Relaxed point defects in HoNdTeSiO4 (Pbcm)

Each is one defect in a periodic cell, named by the atoms that it adds and removes. Nearby atoms may have rearranged, and its site needn't be the most stable one. Unless it was free, the lattice is the bulk crystal's, which may come from another functional.

Ho in place of one Si atom (Ho9Nd8O32Si7Te8, charge -1), relaxed in r2SCAN:
64
Lattice="6.3526 -7.0754 0 -6.3526 -7.0754 0 0 0 -10.8131" pbc="T T T"
Si -0.669 -8.843 -10.808
Nd -2.427 -5.308 -10.809
Nd -3.827 -8.88 -10.723
O -1.59 -10.12 -10.385
O 1.639 -6.538 -10.367
O -1.655 -2.993 -10.396
O -4.416 -6.776 -10.11
O 0.33 -8.708 -9.514
O -0.305 -5.145 -9.505
O 0.276 -1.643 -9.481
O -0.636 -12.354 -9.215
Te 2.48 -11.133 -8.169
Ho -0.748 -10.404 -8.095
Te 3.734 -7.596 -8.09
Ho -5.674 -6.848 -8.053
Ho 0.688 -6.842 -8.108
Te 2.511 -3.968 -8.095
Ho -0.72 -3.266 -8.12
Te -2.431 -7.557 -8.013
O -0.298 -12.236 -6.677
O 0.322 -8.709 -6.679
O -0.299 -5.144 -6.707
O 0.287 -1.622 -6.72
O 1.661 -6.534 -5.857
O -1.67 -3 -5.907
O -1.659 -10.092 -5.822
O -4.673 -6.545 -5.833
Si 0.715 -12.381 -5.406
Nd -3.882 -8.855 -5.408
Si -0.708 -8.839 -5.404
Nd 2.472 -8.83 -5.402
Nd -2.466 -5.305 -5.407
Si 0.696 -5.306 -5.406
Nd 3.887 -5.307 -5.403
Si -0.708 -1.774 -5.411
O 1.679 -11.141 -4.981
O 4.693 -7.596 -4.995
O 1.659 -4.075 -4.958
O -1.669 -7.612 -4.908
O -0.297 -12.528 -4.135
O 0.287 -8.99 -4.095
O -0.299 -5.469 -4.105
O 0.322 -1.901 -4.135
Ho 0.682 -10.84 -2.76
Te -2.432 -3.054 -2.808
Te -2.622 -10.087 -2.722
Ho -0.72 -7.347 -2.695
Ho 5.6 -7.281 -2.72
Te 2.511 -6.64 -2.716
Ho 0.687 -3.77 -2.705
Te -3.871 -6.556 -2.637
O -0.631 -12.409 -1.599
O 0.276 -8.972 -1.333
O -0.307 -5.465 -1.305
O 0.329 -1.906 -1.301
O 1.946 -10.914 -0.699
O -1.653 -7.619 -0.418
O 4.764 -7.567 -0.427
O 1.64 -4.076 -0.445
Nd 2.526 -8.81 -0.091
Ho 0.708 -12.377 0.001
Si 0.685 -5.306 0
Nd 3.831 -5.307 0
Si -0.669 -1.771 -0.006

Si in place of one O atom (Ho8Nd8O31Si9Te8, charge +2), loosely relaxed in r2SCAN:
64
Lattice="6.3526 -7.0754 0 -6.3526 -7.0754 0 0 0 -10.8131" pbc="T T T"
Si 0.724 -5.398 -10.67
O -1.677 -10.083 -10.394
O 1.765 -6.611 -10.367
O -4.631 -6.476 -10.395
O -1.639 -2.943 -10.41
O 0.326 -8.752 -9.566
O 0.273 -1.454 -9.573
O -0.274 -12.207 -9.54
Si -0.939 -5.395 -8.482
Te -2.442 -7.506 -8.2
Ho -0.975 -2.739 -8.153
Te 2.442 -10.902 -8.107
Ho -0.685 -10.381 -8.137
Te 3.941 -7.252 -8.128
Ho 1.077 -7.2 -8.087
Ho -5.577 -6.7 -8.132
Te 2.464 -3.831 -8.149
O -0.232 -5.504 -6.848
O -0.269 -12.211 -6.713
O 0.309 -8.75 -6.677
O 0.286 -1.468 -6.689
O -1.704 -10.078 -5.88
O -4.617 -6.491 -5.887
O -1.595 -3.005 -5.893
O 1.773 -6.612 -5.85
Si 0.746 -5.415 -5.453
Si 0.724 -12.376 -5.412
Nd -3.897 -8.854 -5.383
Si -0.727 -8.869 -5.402
Nd 3.899 -5.286 -5.401
Si -0.669 -1.756 -5.378
Nd 2.493 -8.87 -5.283
Nd -2.499 -5.288 -5.346
O -1.704 -7.635 -4.987
O 1.633 -4.123 -5.048
O 1.673 -11.144 -4.922
O 4.676 -7.643 -4.911
O -0.301 -5.518 -4.189
O -0.289 -12.553 -4.124
O 0.259 -9.016 -4.091
O 0.334 -1.947 -4.097
Ho 0.666 -10.898 -2.722
Te -2.592 -10.205 -2.725
Ho -0.725 -7.383 -2.704
Ho 5.673 -7.337 -2.732
Te -3.816 -6.638 -2.729
Te 2.505 -6.648 -2.712
Ho 0.694 -3.869 -2.674
Te -2.488 -3.146 -2.735
O 0.276 -9.001 -1.35
O -0.295 -12.53 -1.332
O 0.339 -1.931 -1.349
O -0.308 -5.496 -1.162
O 4.689 -7.595 -0.553
O 1.65 -11.119 -0.517
O -1.693 -7.635 -0.482
O 1.626 -4.125 -0.383
Nd 2.492 -8.823 -0.16
Nd -2.557 -5.221 -0.186
Nd 3.886 -5.271 -0.061
Si -0.675 -1.717 -0.082
Si 0.705 -12.362 -0.036
Si -0.709 -8.857 -0.034
Nd -3.878 -8.838 -0.047

Si in place of one O atom (Ho8Nd8O31Si9Te8, charge +4), loosely relaxed in r2SCAN:
64
Lattice="6.3526 -7.0754 0 -6.3526 -7.0754 0 0 0 -10.8131" pbc="T T T"
Si -0.625 -8.845 -10.792
Si -0.66 -1.646 -10.71
Nd -3.643 -9.298 -10.407
O 1.702 -6.585 -10.395
O -1.457 -3.011 -10.427
O -1.474 -10.157 -10.282
O -0.196 -12.398 -9.481
O 0.342 -8.694 -9.469
O -0.269 -5.231 -9.498
O 0.34 -1.51 -9.407
Te 2.802 -10.964 -8.156
Te -2.817 -7.188 -8.166
Ho -0.605 -10.409 -8.101
Te 3.521 -8.028 -8.09
Ho 0.676 -6.874 -8.102
Te 2.755 -4.285 -8.059
Ho -0.52 -3.365 -8.105
Ho -5.84 -6.887 -7.898
O -0.316 -12.183 -6.696
O 0.22 -8.668 -6.733
O -0.266 -5.164 -6.719
O 0.308 -1.683 -6.652
O -1.758 -10 -5.861
O -4.754 -6.499 -5.804
O 1.705 -6.524 -5.832
O -1.665 -3.009 -5.782
Si 0.681 -12.307 -5.379
Si -0.769 -8.785 -5.423
Si 0.716 -5.312 -5.399
Nd -2.426 -5.211 -5.416
Nd -3.911 -8.77 -5.318
Si -0.708 -1.785 -5.347
Nd 2.437 -8.747 -5.212
Nd 3.863 -5.165 -5.245
O 1.647 -11.065 -4.988
O 4.711 -7.565 -4.986
O -1.732 -7.545 -4.983
O 1.639 -4.038 -4.952
O -0.334 -12.452 -4.087
O 0.223 -8.946 -4.108
O -0.286 -5.462 -4.099
O 0.282 -1.876 -4.024
Ho 5.537 -7.269 -2.782
Te -3.827 -6.436 -2.825
Ho 0.611 -10.79 -2.738
Ho -0.716 -7.358 -2.688
Te 2.513 -6.633 -2.704
Ho 0.706 -3.846 -2.737
Te -2.465 -3.079 -2.663
Te -2.633 -10.041 -2.642
O -0.548 -12.239 -1.381
O 0.335 -8.997 -1.31
O -0.292 -5.518 -1.32
O 0.477 -1.493 -1.156
Si -4.775 -7.193 -0.745
O 1.592 -4.102 -0.452
O 1.657 -11.209 -0.414
O -1.625 -7.651 -0.404
O 4.66 -7.557 -0.365
Si 0.541 -12.357 -0.14
Nd 2.478 -8.84 -0.137
Nd -2.358 -5.279 -0.088
Nd 3.831 -5.338 -0.092
Si 0.698 -5.386 -0.01

Si in place of one O atom (Ho8Nd8O31Si9Te8, charge -2), loosely relaxed in r2SCAN:
64
Lattice="6.3526 -7.0754 0 -6.3526 -7.0754 0 0 0 -10.8131" pbc="T T T"
Nd -3.9 -8.86 -10.771
Si -0.729 -8.808 -10.793
Si 0.647 -5.361 -10.772
O 1.798 -6.551 -10.459
O -4.689 -6.515 -10.412
O -1.783 -2.883 -10.412
O -1.67 -10.066 -10.346
O -0.319 -12.233 -9.516
O 0.297 -8.719 -9.505
O 0.267 -1.579 -9.509
Si -0.808 -5.501 -9.162
Te 2.455 -10.996 -8.114
Ho -0.724 -10.354 -8.109
Te 3.917 -7.485 -8.071
Ho -5.617 -6.787 -8.087
Te 2.528 -4.063 -8.107
Ho -0.824 -3.125 -8.057
Te -2.714 -7.697 -7.995
Ho 0.957 -6.961 -8.016
O -0.306 -12.217 -6.693
O 0.274 -8.721 -6.667
O 0.306 -1.596 -6.628
O -0.322 -5.064 -6.515
O -4.698 -6.514 -5.855
O -1.671 -10.105 -5.797
O 1.669 -6.558 -5.781
O -1.729 -2.952 -5.824
Nd -2.456 -5.33 -5.459
Si 0.696 -12.363 -5.396
Nd -3.912 -8.875 -5.352
Si -0.719 -8.864 -5.372
Nd 2.466 -8.858 -5.38
Nd 3.879 -5.305 -5.401
Si -0.714 -1.768 -5.357
Si 0.709 -5.318 -5.315
O 1.652 -11.132 -4.938
O -1.664 -7.618 -4.936
O 4.704 -7.591 -4.918
O 1.703 -4.105 -4.875
O -0.303 -12.521 -4.094
O 0.289 -9.006 -4.076
O 0.254 -1.974 -4.05
O -0.273 -5.506 -4.013
Te -3.856 -6.691 -2.781
Ho 0.66 -10.871 -2.688
Te -2.517 -10.198 -2.681
Ho -0.714 -7.355 -2.683
Ho 5.649 -7.342 -2.687
Te 2.591 -6.661 -2.732
Te -2.588 -3.069 -2.737
Ho 0.747 -3.865 -2.639
O -0.208 -5.531 -1.428
O -0.309 -12.538 -1.326
O 0.276 -8.952 -1.291
O 0.281 -1.929 -1.291
O 1.565 -11.105 -0.483
O -1.767 -7.668 -0.506
O 4.712 -7.548 -0.468
O 1.678 -4.122 -0.505
Nd -2.561 -5.202 -0.336
Si 0.665 -12.377 -0.006
Nd 2.458 -8.791 -0.023
Nd 3.837 -5.276 -0.047
Si -0.725 -1.733 0

Si in place of one O atom (Ho8Nd8O31Si9Te8, charge -4), loosely relaxed in r2SCAN:
64
Lattice="6.3526 -7.0754 0 -6.3526 -7.0754 0 0 0 -10.8131" pbc="T T T"
Nd 3.846 -5.449 -10.803
Nd -3.773 -9.323 -10.525
Si -0.532 -1.546 -10.492
O -1.522 -10.069 -10.381
O 1.602 -6.622 -10.387
O -1.717 -2.832 -10.255
O -0.417 -12.142 -9.513
O 0.35 -8.691 -9.504
O -0.318 -5.206 -9.531
O 0.618 -2.431 -9.411
Ho -5.941 -7.011 -8.302
Te 2.461 -11.136 -8.16
Ho -0.845 -3.299 -8.155
Ho -0.683 -10.365 -8.126
Te 3.724 -7.588 -8.139
Te -2.538 -7.535 -8.112
Ho 0.666 -6.832 -8.112
Te 2.707 -4.188 -8.01
O -0.349 -12.232 -6.709
O 0.303 -8.687 -6.71
O -0.296 -5.134 -6.733
O 0.255 -1.663 -6.694
O -1.67 -10.059 -5.834
O -4.696 -6.547 -5.806
O 1.61 -6.529 -5.831
O -1.72 -2.989 -5.817
Nd -2.512 -5.285 -5.497
Si 0.682 -12.383 -5.447
Nd -3.927 -8.808 -5.435
Si -0.717 -8.817 -5.425
Nd 2.46 -8.803 -5.396
Si 0.674 -5.268 -5.408
Si -0.747 -1.746 -5.389
Nd 3.903 -5.289 -5.331
O 1.606 -11.094 -5.052
O 4.623 -7.579 -5.079
O -1.661 -7.576 -4.992
O 1.637 -4.029 -4.998
O -0.283 -12.516 -4.109
O 0.271 -8.962 -4.116
O -0.344 -5.403 -4.126
O 0.257 -1.871 -4.087
Te -3.711 -6.418 -2.855
Ho 0.678 -10.803 -2.762
Te -2.655 -10.032 -2.75
Te 2.493 -6.619 -2.765
Ho -0.723 -7.294 -2.697
Te -2.584 -3.035 -2.732
Ho 0.627 -3.744 -2.643
Ho 5.93 -7.324 -2.383
O -0.548 -12.141 -1.364
O 0.312 -8.95 -1.377
O -0.334 -5.429 -1.341
O 0.151 -2.146 -1.222
O 4.604 -7.594 -0.604
O 1.57 -11.003 -0.488
O -1.518 -7.542 -0.46
O 1.721 -4.278 -0.521
Si 0.531 -12.197 -0.073
Si -4.874 -7.003 -0.059
Nd -2.518 -5.313 -0.083
Nd 2.581 -8.858 -0.036
Si -0.615 -8.801 -0.022
Si 0.653 -5.384 -0.024

Si in place of one O atom (Ho8Nd8O31Si9Te8, charge +1, atomic moments summing to 0.7 μB), loosely relaxed in r2SCAN:
64
Lattice="6.3526 -7.0754 0 -6.3526 -7.0754 0 0 0 -10.8131" pbc="T T T"
Si 0.655 -5.468 -10.774
O -1.647 -10.09 -10.391
O 1.775 -6.604 -10.392
O -4.659 -6.503 -10.436
O -1.649 -2.955 -10.405
O -0.297 -12.242 -9.53
O 0.33 -8.72 -9.538
O 0.282 -1.516 -9.52
Si -0.979 -5.511 -8.975
Te -2.431 -7.553 -8.22
Te 2.478 -10.997 -8.135
Ho -0.645 -10.374 -8.143
Te 3.919 -7.409 -8.102
Ho -5.596 -6.739 -8.126
Te 2.499 -3.861 -8.135
Ho -0.885 -2.957 -8.08
Ho 1.009 -7.042 -7.997
O -0.27 -12.222 -6.716
O 0.333 -8.732 -6.68
O 0.316 -1.519 -6.669
O -0.293 -5.225 -6.638
O -1.683 -10.069 -5.873
O -4.615 -6.5 -5.902
O -1.656 -2.946 -5.857
O 1.735 -6.554 -5.817
Si 0.741 -12.372 -5.421
Si -0.704 -8.859 -5.407
Nd -2.433 -5.28 -5.387
Si 0.732 -5.337 -5.371
Nd 3.903 -5.283 -5.386
Si -0.675 -1.732 -5.373
Nd -3.889 -8.842 -5.348
Nd 2.498 -8.848 -5.323
O -1.669 -7.618 -4.989
O 1.69 -11.137 -4.947
O 4.699 -7.595 -4.916
O 1.686 -4.089 -4.942
O -0.27 -12.533 -4.126
O 0.279 -9.016 -4.096
O -0.267 -5.49 -4.065
O 0.313 -1.936 -4.08
Te -3.847 -6.698 -2.797
Ho 0.664 -10.881 -2.721
Te -2.557 -10.2 -2.699
Ho -0.702 -7.376 -2.712
Ho 5.656 -7.331 -2.707
Te 2.56 -6.639 -2.714
Ho 0.712 -3.863 -2.653
Te -2.515 -3.091 -2.739
O -0.322 -12.538 -1.34
O 0.299 -8.972 -1.33
O -0.29 -5.537 -1.34
O 0.325 -1.908 -1.316
O 1.589 -11.121 -0.523
O -1.699 -7.638 -0.495
O 4.696 -7.585 -0.486
Nd -2.613 -5.185 -0.375
O 1.564 -4.146 -0.397
Nd 2.494 -8.829 -0.071
Nd 3.853 -5.283 -0.05
Si 0.671 -12.381 -0.037
Nd -3.881 -8.847 -0.045
Si -0.698 -8.841 -0.02
Si -0.679 -1.725 -0.029

Si in place of one O atom (Ho8Nd8O31Si9Te8, charge +3, atomic moments summing to 0.6 μB), relaxed in r2SCAN:
64
Lattice="6.3526 -7.0754 0 -6.3526 -7.0754 0 0 0 -10.8131" pbc="T T T"
Si -0.607 -8.851 -10.789
Nd 3.829 -5.406 -10.787
Si -0.658 -1.656 -10.709
Nd -3.626 -9.301 -10.452
O 1.673 -6.585 -10.377
O -1.484 -3.001 -10.392
O -1.456 -10.167 -10.292
O -0.24 -12.401 -9.506
O 0.362 -8.694 -9.466
O -0.289 -5.216 -9.493
O 0.345 -1.502 -9.417
Te 2.661 -11.086 -8.174
Ho -0.608 -10.384 -8.091
Te 3.712 -7.673 -8.09
Te -2.707 -7.396 -8.139
Ho 0.699 -6.852 -8.099
Ho -0.631 -3.309 -8.095
Te 2.658 -4.13 -8.039
Ho -5.784 -6.853 -7.933
O -0.313 -12.19 -6.694
O 0.259 -8.669 -6.719
O -0.286 -5.144 -6.719
O 0.298 -1.653 -6.653
O -1.713 -10.023 -5.853
O -4.728 -6.499 -5.808
O 1.678 -6.52 -5.841
O -1.68 -2.992 -5.819
Nd -2.443 -5.236 -5.457
Si 0.688 -12.315 -5.384
Nd -3.901 -8.8 -5.351
Si -0.745 -8.792 -5.416
Si 0.7 -5.302 -5.402
Nd 2.456 -8.768 -5.306
Nd 3.866 -5.212 -5.297
Si -0.71 -1.778 -5.35
O 1.653 -11.073 -4.985
O -1.712 -7.554 -4.974
O 4.698 -7.581 -4.948
O 1.639 -4.045 -4.946
O -0.326 -12.466 -4.094
O 0.254 -8.945 -4.108
O -0.3 -5.452 -4.102
O 0.28 -1.887 -4.03
Ho 5.51 -7.264 -2.766
Te -3.822 -6.438 -2.819
Ho 0.619 -10.784 -2.739
Te -2.624 -10.039 -2.668
Ho -0.696 -7.356 -2.688
Te 2.513 -6.618 -2.7
Ho 0.713 -3.85 -2.739
Te -2.478 -3.073 -2.654
O -0.588 -12.238 -1.386
O 0.36 -8.992 -1.3
O -0.309 -5.514 -1.31
O 0.491 -1.513 -1.15
Si -4.793 -7.185 -0.743
O 1.589 -4.111 -0.455
O 1.631 -11.213 -0.435
O -1.613 -7.662 -0.408
O 4.668 -7.585 -0.417
Si 0.508 -12.352 -0.156
Nd 2.499 -8.891 -0.028
Si 0.681 -5.378 -0.002
Nd -2.38 -5.33 -0.037

Si in place of one O atom (Ho8Nd8O31Si9Te8, charge -1, atomic moments summing to 0.6 μB), loosely relaxed in r2SCAN:
64
Lattice="6.3526 -7.0754 0 -6.3526 -7.0754 0 0 0 -10.8131" pbc="T T T"
Nd -3.897 -8.864 -10.778
Si -0.719 -8.829 -10.801
Si -0.709 -1.743 -10.808
O 1.791 -6.596 -10.481
O -1.667 -10.08 -10.355
O -4.693 -6.52 -10.415
O -1.729 -2.929 -10.395
O -0.321 -12.239 -9.515
O 0.304 -8.725 -9.509
O 0.272 -1.575 -9.498
Si -0.792 -5.53 -9.11
Te 2.47 -11.021 -8.127
Ho -0.714 -10.366 -8.116
Te -2.629 -7.656 -8.077
Te 3.921 -7.46 -8.08
Ho -5.611 -6.775 -8.099
Te 2.488 -4.03 -8.123
Ho 0.998 -7.041 -7.992
Ho -0.866 -3.097 -8.03
O -0.303 -12.212 -6.696
O 0.289 -8.75 -6.659
O 0.299 -1.579 -6.637
O -0.355 -4.982 -6.501
O -4.682 -6.506 -5.863
O -1.697 -10.092 -5.815
O 1.641 -6.54 -5.805
O -1.755 -2.906 -5.819
Si 0.703 -12.359 -5.401
Nd -3.908 -8.852 -5.359
Si -0.727 -8.867 -5.376
Nd -2.459 -5.29 -5.408
Nd 3.875 -5.29 -5.392
Si -0.714 -1.741 -5.355
Nd 2.464 -8.836 -5.333
Si 0.695 -5.289 -5.329
O -1.667 -7.613 -4.952
O 1.661 -11.128 -4.937
O 4.707 -7.568 -4.906
O 1.706 -4.093 -4.877
O -0.297 -12.513 -4.097
O 0.271 -9.016 -4.073
O 0.263 -1.96 -4.058
O -0.273 -5.501 -4.018
Te -3.856 -6.682 -2.766
Ho 0.652 -10.877 -2.693
Te -2.537 -10.193 -2.673
Ho -0.72 -7.365 -2.693
Ho 5.653 -7.339 -2.684
Te 2.587 -6.66 -2.739
Te -2.566 -3.087 -2.724
Ho 0.732 -3.859 -2.644
O -0.237 -5.548 -1.429
O -0.325 -12.542 -1.323
O 0.28 -8.968 -1.3
O 0.294 -1.929 -1.287
O 1.567 -11.119 -0.492
O -1.731 -7.648 -0.475
O 4.702 -7.576 -0.463
O 1.632 -4.144 -0.481
Nd -2.584 -5.202 -0.323
Si 0.659 -12.384 -0.01
Nd 2.473 -8.826 -0.031
Si 0.652 -5.425 -0.001
Nd 3.839 -5.293 -0.042

Si in place of one O atom (Ho8Nd8O31Si9Te8, charge -3, atomic moments summing to 0.6 μB), loosely relaxed in r2SCAN:
64
Lattice="6.3526 -7.0754 0 -6.3526 -7.0754 0 0 0 -10.8131" pbc="T T T"
Nd 3.852 -5.438 -10.792
Si -0.519 -1.603 -10.614
Nd -3.755 -9.316 -10.542
O -1.533 -10.074 -10.378
O 1.61 -6.623 -10.374
O -1.696 -2.842 -10.281
O -0.411 -12.114 -9.481
O 0.332 -8.681 -9.501
O -0.321 -5.209 -9.53
O 0.534 -2.281 -9.396
Te 2.477 -11.131 -8.165
Te 3.798 -7.575 -8.153
Ho -5.854 -6.923 -8.195
Ho -0.701 -10.338 -8.118
Te -2.554 -7.534 -8.11
Ho 0.678 -6.837 -8.119
Ho -0.817 -3.331 -8.141
Te 2.65 -4.153 -8.036
O -0.35 -12.218 -6.703
O 0.299 -8.677 -6.711
O -0.295 -5.164 -6.732
O 0.271 -1.661 -6.693
O -1.675 -10.056 -5.841
O -4.716 -6.537 -5.844
O 1.645 -6.535 -5.845
O -1.705 -2.999 -5.835
Nd -2.509 -5.288 -5.478
Si 0.678 -12.372 -5.434
Nd -3.923 -8.807 -5.419
Si -0.72 -8.814 -5.426
Nd 2.467 -8.806 -5.393
Si 0.687 -5.293 -5.415
Si -0.738 -1.755 -5.394
Nd 3.899 -5.292 -5.315
O 4.633 -7.588 -5.075
O 1.606 -11.09 -5.047
O -1.673 -7.579 -4.991
O 1.638 -4.045 -4.998
O -0.285 -12.519 -4.1
O 0.27 -8.954 -4.119
O -0.326 -5.436 -4.129
O 0.264 -1.885 -4.091
Te -3.749 -6.438 -2.858
Ho 0.668 -10.792 -2.75
Te -2.64 -10.047 -2.745
Ho -0.736 -7.31 -2.705
Te 2.52 -6.623 -2.747
Ho 0.651 -3.789 -2.673
Te -2.578 -3.069 -2.736
Ho 5.907 -7.317 -2.438
O 0.3 -8.934 -1.368
O -0.551 -12.125 -1.349
O -0.335 -5.458 -1.335
O 0.164 -2.182 -1.281
O 4.648 -7.615 -0.574
O 1.579 -10.99 -0.484
O -1.576 -7.564 -0.451
O 1.71 -4.267 -0.499
Si 0.523 -12.165 -0.052
Nd -2.532 -5.33 -0.07
Nd 2.58 -8.855 -0.047
Si -0.632 -8.799 -0.019
Si -4.967 -7.004 -0.04
Si 0.653 -5.393 -0.023

Si in place of one Te atom (Ho8Nd8O32Si9Te7, charge -2), relaxed in r2SCAN:
64
Lattice="6.3526 -7.0754 0 -6.3526 -7.0754 0 0 0 -10.8131" pbc="T T T"
Nd -3.874 -8.855 -10.807
Nd 3.867 -5.329 -10.808
Nd -2.522 -5.301 -10.67
Nd 2.481 -8.966 -10.638
O -1.631 -10.099 -10.395
O -4.7 -6.56 -10.401
O 1.663 -6.533 -10.359
O -1.621 -3.007 -10.387
O -0.311 -12.269 -9.533
O 0.283 -8.657 -9.514
O -0.294 -5.155 -9.504
O 0.306 -1.597 -9.516
Si 2.558 -11.051 -8.115
Ho -0.467 -10.401 -8.115
Te -2.533 -7.542 -8.118
Te 3.824 -7.488 -8.117
Ho 0.711 -6.767 -8.117
Ho -5.565 -6.738 -8.117
Te 2.572 -3.963 -8.117
Ho -0.83 -3.27 -8.117
O -0.31 -12.274 -6.7
O 0.286 -8.653 -6.719
O -0.294 -5.156 -6.731
O 0.307 -1.594 -6.718
O 1.665 -6.531 -5.876
O -1.625 -10.098 -5.841
O -4.697 -6.559 -5.833
O -1.62 -3.006 -5.847
Nd 2.481 -8.967 -5.585
Nd -2.523 -5.298 -5.578
Si 0.687 -12.402 -5.397
Nd -3.875 -8.854 -5.419
Si -0.698 -8.837 -5.41
Si 0.693 -5.307 -5.417
Nd 3.867 -5.324 -5.436
Si -0.68 -1.753 -5.416
O -1.675 -7.608 -4.987
O 4.689 -7.609 -4.983
O 1.645 -4.059 -4.982
O 1.628 -11.161 -4.939
O -0.314 -12.548 -4.096
O 0.299 -8.979 -4.11
O -0.295 -5.464 -4.113
O 0.304 -1.908 -4.102
Ho 0.717 -10.861 -2.711
Te -2.553 -10.122 -2.712
Ho -0.716 -7.322 -2.709
Ho 5.619 -7.347 -2.71
Te -3.791 -6.585 -2.709
Te 2.563 -6.537 -2.71
Ho 0.686 -3.812 -2.711
Te -2.565 -3.023 -2.713
O -0.313 -12.546 -1.324
O 0.299 -8.981 -1.31
O -0.294 -5.462 -1.308
O 0.304 -1.911 -1.318
O 1.629 -11.162 -0.483
O -1.676 -7.609 -0.433
O 4.692 -7.61 -0.439
O 1.646 -4.061 -0.439
Si 0.687 -12.401 -0.022
Si -0.7 -8.839 -0.011
Si 0.693 -5.307 -0.004
Si -0.681 -1.755 -0.005

Si in place of one Te atom (Ho8Nd8O32Si9Te7, charge -1, atomic moments summing to 0.5 μB), relaxed in r2SCAN:
64
Lattice="6.3526 -7.0754 0 -6.3526 -7.0754 0 0 0 -10.8131" pbc="T T T"
Nd 2.473 -8.914 -10.764
Nd -2.499 -5.273 -10.743
O -1.638 -10.082 -10.377
O -4.698 -6.541 -10.385
O 1.679 -6.534 -10.374
O -1.622 -3.014 -10.41
O -0.317 -12.272 -9.522
O 0.292 -8.662 -9.51
O -0.282 -5.163 -9.508
O 0.298 -1.604 -9.51
Si 2.623 -11.04 -8.117
Ho -0.511 -10.401 -8.117
Te 3.749 -7.644 -8.115
Te -2.597 -7.434 -8.118
Ho -5.642 -6.805 -8.118
Ho 0.717 -6.79 -8.117
Te 2.614 -3.988 -8.118
Ho -0.784 -3.316 -8.117
O -0.316 -12.273 -6.713
O 0.293 -8.661 -6.724
O -0.281 -5.164 -6.727
O 0.299 -1.604 -6.723
O -1.637 -10.081 -5.856
O 1.68 -6.533 -5.862
O -4.698 -6.541 -5.85
O -1.622 -3.014 -5.823
Nd 2.473 -8.915 -5.463
Nd -2.499 -5.27 -5.501
Si 0.685 -12.392 -5.405
Nd -3.873 -8.834 -5.411
Si -0.699 -8.83 -5.417
Si 0.705 -5.307 -5.414
Nd 3.869 -5.303 -5.406
Si -0.684 -1.758 -5.412
O -1.672 -7.601 -4.984
O 4.688 -7.609 -4.981
O 1.656 -4.058 -4.977
O 1.622 -11.151 -4.933
O -0.316 -12.546 -4.103
O 0.293 -8.976 -4.11
O -0.289 -5.46 -4.111
O 0.311 -1.901 -4.104
Ho 0.693 -10.875 -2.711
Te -2.547 -10.148 -2.711
Ho -0.713 -7.324 -2.709
Ho 5.637 -7.346 -2.71
Te -3.804 -6.607 -2.709
Te 2.555 -6.585 -2.71
Ho 0.695 -3.808 -2.711
Te -2.549 -3.061 -2.711
O -0.315 -12.545 -1.319
O 0.293 -8.977 -1.311
O -0.288 -5.459 -1.311
O 0.312 -1.903 -1.316
O 1.623 -11.152 -0.489
O -1.673 -7.601 -0.435
O 4.689 -7.609 -0.438
O 1.656 -4.059 -0.445
Si 0.685 -12.392 -0.015
Nd -3.873 -8.832 0.001
Si -0.699 -8.831 -0.004
Si 0.705 -5.307 -0.007
Nd 3.869 -5.307 -0.026
Si -0.684 -1.759 -0.008

Si in place of one Nd atom (Ho8Nd7O32Si9Te8, charge +1), loosely relaxed in r2SCAN:
64
Lattice="6.3526 -7.0754 0 -6.3526 -7.0754 0 0 0 -10.8131" pbc="T T T"
Si -0.765 -8.795 -10.786
Nd -3.921 -9.055 -10.653
Nd 2.496 -8.999 -10.651
Nd 3.912 -5.43 -10.749
O -4.5 -6.524 -10.571
Si -2.669 -6.021 -10.551
O -1.633 -10.113 -10.374
O 1.725 -6.601 -10.381
O -1.619 -2.921 -10.294
O -0.234 -12.382 -9.535
O 0.226 -8.627 -9.488
O -0.125 -5.148 -9.466
O 0.337 -1.522 -9.523
Ho -0.736 -3.324 -8.237
Te 2.475 -11.026 -8.124
Ho -0.638 -10.357 -8.107
Te -2.602 -7.477 -8.106
Te 3.847 -7.494 -8.094
Ho 0.748 -6.767 -8.139
Te 2.596 -3.982 -8.107
Ho -5.703 -6.83 -8.033
O -0.264 -5.144 -6.752
O -0.283 -12.27 -6.681
O 0.248 -8.669 -6.735
O 0.292 -1.671 -6.725
O 1.672 -6.556 -5.875
O -1.658 -10.101 -5.844
O -1.694 -3.043 -5.836
O -4.701 -6.586 -5.718
Nd -2.46 -5.355 -5.595
Nd -3.896 -8.942 -5.519
Nd 2.43 -8.92 -5.517
Nd 3.898 -5.384 -5.478
Si 0.703 -12.387 -5.355
Si -0.736 -8.825 -5.425
Si 0.729 -5.3 -5.446
Si -0.706 -1.823 -5.42
O 1.642 -11.13 -4.977
O -1.724 -7.597 -5.015
O 4.715 -7.644 -4.977
O 1.73 -4.107 -4.976
O -0.309 -12.518 -4.059
O 0.262 -8.943 -4.119
O -0.263 -5.415 -4.143
O 0.283 -1.963 -4.095
Ho -0.636 -7.226 -2.769
Te 3.52 -10.023 -2.678
Te -2.723 -9.86 -2.7
Ho 5.674 -7.323 -2.731
Te 2.718 -6.67 -2.735
Ho 0.749 -3.809 -2.689
Ho 0.507 -10.757 -2.644
Te -3.336 -5.836 -2.598
O -0.12 -5.542 -1.4
O -0.256 -12.627 -1.347
O 0.165 -8.814 -1.318
O 0.317 -1.924 -1.315
O 1.373 -10.973 -0.464
O 4.693 -7.615 -0.495
O 1.73 -4.147 -0.464
O -1.881 -7.6 -0.315
Si 0.746 -12.388 -0.05
Si 0.73 -5.372 -0.02
Si -0.682 -1.731 -0.004
